Relaxed structures: V(110) on Al-ended V2AlC(0001) (211 MAX structure)

The metal film is strained to fit the substrate, and the learned potential PET-MAD placed it. DFT then relaxed the substrate's upper half and the film's two nearest planes, with the rest of the film rigid.

The substrate's slab alone (16 Al, 16 C and 32 V atoms), relaxed in r2SCAN+rVV10:
64
Lattice="4.32 2.4941 0 -5.7599 9.9765 0 0 0 30.5557" pbc="T T F"
V -0.002 1.665 5.5
V 2.878 1.665 5.5
V -1.442 4.159 5.5
V 1.438 4.159 5.5
V -2.882 6.653 5.5
V -0.002 6.653 5.5
V -4.322 9.148 5.5
V -1.442 9.148 5.5
C 1.438 2.496 6.545
C 4.318 2.496 6.545
C -0.002 4.99 6.545
C 2.878 4.99 6.545
C -1.442 7.485 6.545
C 1.438 7.485 6.545
C -2.882 9.979 6.545
C -0.002 9.979 6.545
V 1.438 0.833 7.694
V -0.002 3.327 7.694
V 2.878 3.327 7.694
V -1.442 5.821 7.694
V 1.438 5.821 7.694
V -2.882 8.315 7.694
V -0.002 8.315 7.694
V -1.442 10.809 7.694
Al 0 1.663 9.853
Al 2.88 1.663 9.853
Al -1.44 4.157 9.853
Al 1.44 4.157 9.853
Al -2.88 6.651 9.853
Al 0 6.651 9.853
Al -4.32 9.145 9.853
Al -1.44 9.145 9.853
V 1.44 0.831 12.003
V 0 3.326 12.003
V 2.88 3.326 12.003
V -1.44 5.82 12.003
V 1.44 5.82 12.003
V -2.88 8.314 12.003
V 0 8.314 12.003
V -1.44 10.808 12.003
C 0 0 13.129
C -1.44 2.494 13.129
C 1.44 2.494 13.129
C -2.88 4.988 13.129
C 0 4.988 13.129
C -4.32 7.482 13.129
C -1.44 7.483 13.129
C -2.88 9.977 13.129
V 0 1.663 14.257
V 2.88 1.663 14.257
V -1.44 4.157 14.257
V 1.44 4.157 14.257
V -2.88 6.651 14.257
V 0 6.651 14.257
V -4.32 9.145 14.257
V -1.44 9.145 14.257
Al 1.441 0.833 16.409
Al 0.001 3.327 16.409
Al 2.881 3.327 16.409
Al -1.439 5.821 16.409
Al 1.441 5.821 16.409
Al -2.879 8.315 16.409
Al 0.001 8.315 16.409
Al -1.439 10.809 16.409

The strained film alone (36 V atoms), relaxed in r2SCAN+rVV10:
36
Lattice="4.32 2.4941 0 -5.7599 9.9765 0 0 0 30.5557" pbc="T T F"
V -0.065 1.962 18.832
V 2.975 2.239 18.832
V -1.825 3.902 18.832
V 1.215 4.179 18.832
V -0.545 6.119 18.832
V -2.305 8.059 18.832
V 0.735 8.336 18.832
V -4.065 9.999 18.832
V -1.025 10.276 18.832
V 1.454 2.101 20.775
V -0.306 4.041 20.775
V 2.734 4.318 20.775
V -2.066 5.981 20.775
V 0.974 6.258 20.775
V -3.825 7.921 20.775
V -0.785 8.198 20.775
V -5.585 9.861 20.775
V -2.545 10.138 20.775
V -0.065 1.964 22.83
V 2.975 2.241 22.83
V -1.825 3.904 22.83
V 1.215 4.181 22.83
V -0.545 6.121 22.83
V -2.305 8.061 22.83
V 0.735 8.338 22.83
V -4.065 10 22.83
V -1.025 10.278 22.83
V 1.455 2.102 24.934
V -0.305 4.042 24.934
V 2.735 4.319 24.934
V -2.065 5.982 24.934
V 0.975 6.259 24.934
V -3.825 7.922 24.934
V -0.785 8.199 24.934
V -5.585 9.862 24.934
V -2.545 10.139 24.934
